Relaxed structures from a DFT study of the Σ21 (541)[-111] symmetric tilt grain boundary in bcc Ta

They can include metastable forms and reference structures, such as a clean host or a free molecule. Learned potentials proposed many of the starting structures, and made any amorphous part.

One form of the boundary (Ta50), relaxed in r2SCAN:
{"group": "P2_1/c", "cell": {"a": 2.862, "b": 25.665, "c": 12.692, "beta": 103.03}, "sites": [["Ta", "2b", 0.5, 0, 0], ["Ta", "4e", 0.0447, 0.0137, 0.2173], ["Ta", "4e", 0.0834, 0.6876, 0.3471], ["Ta", "4e", 0.1205, 0.6717, 0.78], ["Ta", "4e", 0.1466, 0.0652, 0.6434], ["Ta", "4e", 0.1758, 0.2322, 0.5527], ["Ta", "4e", 0.2196, 0.6134, 0.2117], ["Ta", "4e", 0.2227, 0.0935, 0.0716], ["Ta", "4e", 0.3248, 0.5845, 0.6456], ["Ta", "4e", 0.3879, 0.1389, 0.4955], ["Ta", "4e", 0.3929, 0.1785, 0.9366], ["Ta", "4e", 0.3956, 0.5382, 0.07], ["Ta", "4e", 0.4277, 0.7277, 0.1641]]}

One form of the boundary (Ta48), relaxed in r2SCAN:
{"group": "P2_1/c", "cell": {"a": 2.862, "b": 24.646, "c": 12.692, "beta": 103.03}, "sites": [["Ta", "4e", 0.0514, 0.589, 0.0381], ["Ta", "4e", 0.0986, 0.7303, 0.556], ["Ta", "4e", 0.1146, 0.1328, 0.8902], ["Ta", "4e", 0.1208, 0.1761, 0.3277], ["Ta", "4e", 0.1286, 0.555, 0.463], ["Ta", "4e", 0.227, 0.5084, 0.8897], ["Ta", "4e", 0.2968, 0.2264, 0.7278], ["Ta", "4e", 0.333, 0.0283, 0.8268], ["Ta", "4e", 0.3568, 0.686, 0.9559], ["Ta", "4e", 0.3935, 0.6675, 0.3883], ["Ta", "4e", 0.4039, 0.0769, 0.245], ["Ta", "4e", 0.4946, 0.609, 0.818]]}

One form of the boundary (Ta52), relaxed in r2SCAN:
{"group": "P2_1/c", "cell": {"a": 2.862, "b": 26.67, "c": 12.692, "beta": 103.03}, "sites": [["Ta", "4e", 0.0476, 0.5891, 0.5371], ["Ta", "4e", 0.0558, 0.1194, 0.3936], ["Ta", "4e", 0.1204, 0.5484, 0.9629], ["Ta", "4e", 0.1499, 0.7296, 0.0581], ["Ta", "4e", 0.1547, 0.1743, 0.8274], ["Ta", "4e", 0.1964, 0.1902, 0.2591], ["Ta", "4e", 0.2271, 0.5055, 0.3932], ["Ta", "4e", 0.3212, 0.0235, 0.3194], ["Ta", "4e", 0.3298, 0.6803, 0.4564], ["Ta", "4e", 0.3392, 0.644, 0.8986], ["Ta", "4e", 0.4163, 0.0731, 0.7522], ["Ta", "4e", 0.4531, 0.233, 0.6596], ["Ta", "4e", 0.4966, 0.5986, 0.3225]]}

One form of the boundary (Ta52), relaxed in r2SCAN:
{"group": "P2_1", "cell": {"a": 2.862, "b": 26.757, "c": 12.366, "beta": 90.0}, "sites": [["Ta", "2a", 0.0385, 0.7252, 0.8589], ["Ta", "2a", 0.1061, 0.8515, 0.3979], ["Ta", "2a", 0.1321, 0.3233, 0.3735], ["Ta", "2a", 0.1469, 0.9619, 0.1164], ["Ta", "2a", 0.1474, 0.0796, 0.8366], ["Ta", "2a", 0.1534, 0.0151, 0.4752], ["Ta", "2a", 0.1554, 0.3853, 0.0195], ["Ta", "2a", 0.157, 0.9054, 0.766], ["Ta", "2a", 0.172, 0.1758, 0.5584], ["Ta", "2a", 0.1728, 0.4979, 0.3063], ["Ta", "2a", 0.1801, 0.1321, 0.1926], ["Ta", "2a", 0.183, 0.561, 0.9557], ["Ta", "2a", 0.189, 0.6096, 0.5973], ["Ta", "2a", 0.2034, 0.4421, 0.6696], ["Ta", "2a", 0.213, 0.7775, 0.0488], ["Ta", "2a", 0.2148, 0.6748, 0.2339], ["Ta", "2a", 0.2478, 0.2689, 0.7487], ["Ta", "2a", 0.33, 0.7624, 0.4615], ["Ta", "2a", 0.441, 0.163, 0.9739], ["Ta", "2a", 0.4668, 0.8643, 0.1844], ["Ta", "2a", 0.4681, 0.213, 0.3455], ["Ta", "2a", 0.4864, 0.0372, 0.2582], ["Ta", "2a", 0.4867, 0.9214, 0.5493], ["Ta", "2a", 0.4882, 0.9835, 0.9078], ["Ta", "2a", 0.4966, 0.8144, 0.8351], ["Ta", "2a", 0.4968, 0.088, 0.6222]]}

The cleaved cell (Ta50, net moment 0.9 μB), relaxed in r2SCAN:
50
Lattice="2.8621 0 0 0 12.3655 0 0 0 38.6647" pbc="T T F"
Ta 0.663 3.857 7.009
Ta 1.675 1.348 7.459
Ta 2.594 11.104 7.952
Ta 0.651 8.464 8.333
Ta 1.701 5.747 8.763
Ta 2.598 3.094 9.419
Ta 0.7 0.449 9.935
Ta 1.654 10.158 10.366
Ta 2.611 7.499 10.77
Ta 0.703 4.856 11.379
Ta 1.659 2.191 11.96
Ta 2.611 11.933 12.49
Ta 0.698 9.283 12.859
Ta 1.673 6.617 13.306
Ta 2.644 3.935 13.938
Ta 0.707 1.283 14.584
Ta 1.631 11.05 15.04
Ta 2.576 8.389 15.31
Ta 0.688 5.707 15.852
Ta 1.838 3.134 16.487
Ta 2.59 0.351 17.306
Ta 0.585 10.046 17.486
Ta 1.47 7.378 17.74
Ta 2.82 5.118 18.786
Ta 1.061 2.42 18.868
Ta 2.492 8.603 19.797
Ta 1.389 11.301 19.879
Ta 0.039 1.196 20.925
Ta 2.016 3.863 21.179
Ta 1.159 6.534 21.359
Ta 0.407 9.317 22.178
Ta 2.119 11.89 22.813
Ta 1.145 2.206 23.354
Ta 0.2 4.867 23.625
Ta 2.138 7.465 24.081
Ta 1.213 10.118 24.726
Ta 0.242 0.434 25.359
Ta 2.129 3.1 25.806
Ta 1.18 5.751 26.175
Ta 0.228 8.374 26.704
Ta 2.134 11.039 27.285
Ta 1.18 1.316 27.895
Ta 0.223 3.975 28.299
Ta 2.131 6.632 28.73
Ta 1.167 9.277 29.246
Ta 0.27 11.93 29.902
Ta 2.082 2.281 30.331
Ta 1.162 4.921 30.713
Ta 0.244 7.53 31.206
Ta 2.094 10.04 31.656

The cleaved cell (Ta50, net moment 0.9 μB), relaxed in r2SCAN:
50
Lattice="2.8621 0 0 0 12.3655 0 0 0 38.6647" pbc="T T F"
Ta 2.614 11 7.024
Ta 0.765 8.466 7.426
Ta 1.67 5.81 7.891
Ta 2.585 3.168 8.339
Ta 0.776 0.495 8.813
Ta 1.696 10.218 9.409
Ta 2.652 7.533 9.84
Ta 0.727 4.846 10.315
Ta 1.678 2.211 10.836
Ta 2.658 11.99 11.461
Ta 0.745 9.341 11.878
Ta 1.678 6.629 12.321
Ta 2.659 3.936 12.881
Ta 0.759 1.321 13.508
Ta 1.668 11.102 14.024
Ta 2.599 8.424 14.304
Ta 0.712 5.721 14.82
Ta 1.859 3.143 15.43
Ta 2.626 0.391 16.273
Ta 0.613 10.082 16.464
Ta 1.49 7.412 16.712
Ta 1.094 2.466 17.827
Ta 2.842 5.156 17.752
Ta 2.509 8.636 18.775
Ta 1.404 11.329 18.866
Ta 0.051 1.229 19.879
Ta 2.041 3.898 20.143
Ta 1.184 6.571 20.339
Ta 0.404 9.345 21.159
Ta 2.122 11.924 21.78
Ta 1.167 2.254 22.308
Ta 0.221 4.914 22.593
Ta 2.151 7.499 23.079
Ta 1.205 10.133 23.708
Ta 0.218 0.46 24.288
Ta 2.161 3.165 24.749
Ta 1.221 5.806 25.181
Ta 0.219 8.388 25.721
Ta 2.12 11.036 26.259
Ta 1.198 1.372 26.774
Ta 0.248 4.053 27.25
Ta 2.128 6.665 27.811
Ta 1.163 9.289 28.297
Ta 0.227 11.956 28.784
Ta 2.138 2.265 29.26
Ta 1.229 4.921 29.845
Ta 0.17 7.605 30.296
Ta 2.107 10.238 30.731
Ta 1.21 0.513 31.225
Ta 0.205 3.046 31.641
